Relaxed structures from a DFT study of a free-standing (001) film of 7 cation layers cut from tetragonal (P42/nmc) Hf0.5Zr0.5O2; indexed on a 3.6 × 3.6 × 5.2 Å cell, Hf and Zr in alternate planes, bare

They can include metastable forms, forms that only their symmetry keeps from distorting, and reference structures, such as a clean host or a free molecule. Many lattices were held, and may come from another functional. Learned potentials proposed many of the starting structures, and made any amorphous part.

A film (7 Hf, 28 O and 7 Zr atoms), relaxed in r2SCAN+rVV10:
42
Lattice="5.0628 0 0 0 5.0632 0 0 0 31.6" pbc="T T F"
O 1.304 1.234 7.016
O 3.878 3.72 7.015
Zr 2.592 5.008 7.898
Hf 0.059 2.477 8.01
O 3.832 1.187 8.893
O 1.354 3.763 8.884
O 1.259 1.261 9.623
O 3.912 3.704 9.622
Zr 2.562 2.508 10.583
Hf 0.027 5.04 10.599
O 3.82 1.225 11.591
O 1.305 3.788 11.584
O 1.277 1.246 12.195
O 3.839 3.767 12.194
Hf 0.015 2.495 13.206
Zr 2.547 5.028 13.195
O 3.821 1.237 14.218
O 1.277 3.754 14.215
O 1.275 1.222 14.782
O 3.82 3.768 14.783
Zr 2.542 2.5 15.8
Hf 0.01 5.032 15.801
O 3.816 1.229 16.819
O 1.271 3.773 16.817
O 1.27 1.242 17.382
O 3.814 3.76 17.385
Hf 0.005 2.493 18.393
Zr 2.536 5.026 18.405
O 3.809 1.243 19.405
O 1.248 3.761 19.406
O 1.268 1.22 20.011
O 3.783 3.785 20.015
Zr 2.525 2.504 21.016
Hf 5.058 5.036 21.004
O 3.839 1.272 21.977
O 1.187 3.711 21.978
O 1.269 1.198 22.71
O 3.75 3.778 22.715
Hf 5.042 2.489 23.589
Zr 2.509 5.02 23.703
O 3.796 1.247 24.584
O 1.223 3.731 24.585
